Computed properties of Hf3Ru3BP2 (P-62m)

Hf3Ru3BP2 was derived from Sc3Ru3BP2 (P-62m; itself a constructed crystal) by replacing Sc by Hf.

We optimised the atoms and lattice with plane-wave r2SCAN in our DFT code, keeping the symmetry. We then ran the hybrid HSE06 (our DFT code) on the result. For comparison we relaxed it with PBEsol (our DFT code) and the machine-learned potential PET-OMat-S.

Computing times, on virtual CPUs of a shared AMD EPYC server
Method | k-points | One run
r2SCAN (our DFT code) | 6×6×10 | 77 s on 1 CPU
r2SCAN (GPAW) | 6×6×10 | not given
PBEsol (our DFT code) | 6×6×10 | 54 s on 1 CPU
r2SCAN+SOC (our DFT code) | 6×6×10 | 90 s on 2 CPUs
TM (VASP) | 6×6×10 | not given
HSE06 (our DFT code) | 6×6×10 | 74 s on 8 CPUs
PET-OMat-S | n/a | 1.1 s on 1 CPU
PBEsol+DMFT (w2dynamics) | 12×8×8 | not given
One run is the wall time to compute the 9-atom cell from scratch, at fixed geometry with those k-points, plus any analysis of its bands, orbitals and charges, which differs between methods. DMFT's k-points and times are for primitive cells, which can have fewer atoms, and one run covers its bands and all the iterations of its loop.

The formation energy's elemental references include orthorhombic P. HSE06 tends to make a metal's bands too wide and its moments too large, so a GGA is often nearer to measurement. The density of states is a broadened average over interpolated bands, and can be 20% or more from the value at the Fermi level itself.

The crystal is hexagonal, P-62m (No. 189), with a = 6.444 Å, c = 3.573 Å. Its sites are B 1a (0, 0, 0); P 2d (1/3, 2/3, 1/2); Hf 3f (0, 0.6014, 0); Ru 3g (0, 0.2379, 1/2).

At 0 K, PBEsol finds an imaginary vibration in a supercell of 144 atoms, which may only come from too few k-points.

Property | r2SCAN | HSE06 | PBEsol | PET-OMat-S
Formation energy (eV/atom) | −1.052 | n/a | −1.038 | −0.988
Volume per atom (Å³) | 14.28 | n/a | 14.03 | 14.40
Bulk modulus (GPa) | n/a | n/a | 240 | 206
Density of states at E_F (states/eV per atom) | 0.38 | 0.30 | 0.41 | n/a
Shear modulus (GPa) | n/a | n/a | 126 | 100
Debye temperature from elasticity (K) | n/a | n/a | 446 | 399
Highest phonon at Γ (cm⁻¹) | n/a | n/a | 422 | 397

It has no band gap in r2SCAN, and the states at the Fermi level are mainly Ru d and Hf d. It has none in HSE06 either. Dynamical mean-field theory (PBEsol+DMFT in w2dynamics; U = 4.7 eV and J = 0.62 eV on Ru d; a static U of 2 eV on P p) describes the paramagnet at 600 K. Such results depend on U and J, and some true Mott insulators stay metals. The paramagnet is a Fermi liquid. It has a mass enhancement of 1.1 and no large unscreened d moment.